Relaxed structures from a DFT study of gaseous Ta(NEt2); name: (diethylamido)tantalum

They can include metastable forms and fragments. An ion may have rearranged or come apart. Learned potentials proposed many of the starting structures.

The neutral form of Ta(NEt2) (4 C, 10 H, 1 N and 1 Ta atoms, triplet), relaxed in ωB97X-D3(BJ):
16
pbc="F F F"
Ta 1.398 -2.52 -0.796
C -0.044 1.174 -1.588
C 0.966 0.414 -0.732
N 0.497 -0.894 -0.281
C -0.687 -0.915 0.575
C -0.508 -0.18 1.901
H -0.359 0.562 -2.448
H -0.944 1.448 -1.015
H 0.402 2.106 -1.97
H 1.272 1.031 0.133
H 1.886 0.242 -1.319
H -1.56 -0.511 0.031
H -0.922 -1.977 0.775
H -0.361 0.902 1.754
H -1.4 -0.309 2.534
H 0.365 -0.572 2.445

The cation of Ta(NEt2) (4 C, 10 H, 1 N and 1 Ta atoms, charge +1, quartet), relaxed in ωB97X-D3(BJ):
16
pbc="F F F"
Ta 0.528 -2.403 -0.373
C 1.735 0.546 -1.599
C 0.491 0.699 -0.74
N 0.027 -0.603 -0.266
C -1.216 -0.692 0.516
C -1.16 -0.001 1.871
H 2.561 0.091 -1.027
H 1.531 -0.069 -2.491
H 2.081 1.529 -1.948
H -0.33 1.169 -1.308
H 0.698 1.339 0.134
H -2.063 -0.348 -0.101
H -1.431 -1.789 0.684
H -1.061 1.087 1.748
H -2.085 -0.191 2.434
H -0.307 -0.364 2.465

The anion of Ta(NEt2) (4 C, 10 H, 1 N and 1 Ta atoms, charge -1, quartet), relaxed in ωB97X-D3(BJ):
16
pbc="F F F"
Ta 1.415 -2.564 -0.816
C -0.03 1.183 -1.632
C 0.946 0.429 -0.72
N 0.478 -0.866 -0.276
C -0.692 -0.887 0.573
C -0.503 -0.217 1.94
H -0.296 0.554 -2.497
H -0.962 1.448 -1.106
H 0.421 2.12 -2.003
H 1.223 1.085 0.133
H 1.885 0.252 -1.278
H -1.578 -0.44 0.072
H -0.947 -1.952 0.735
H -0.315 0.865 1.844
H -1.402 -0.344 2.57
H 0.358 -0.666 2.461
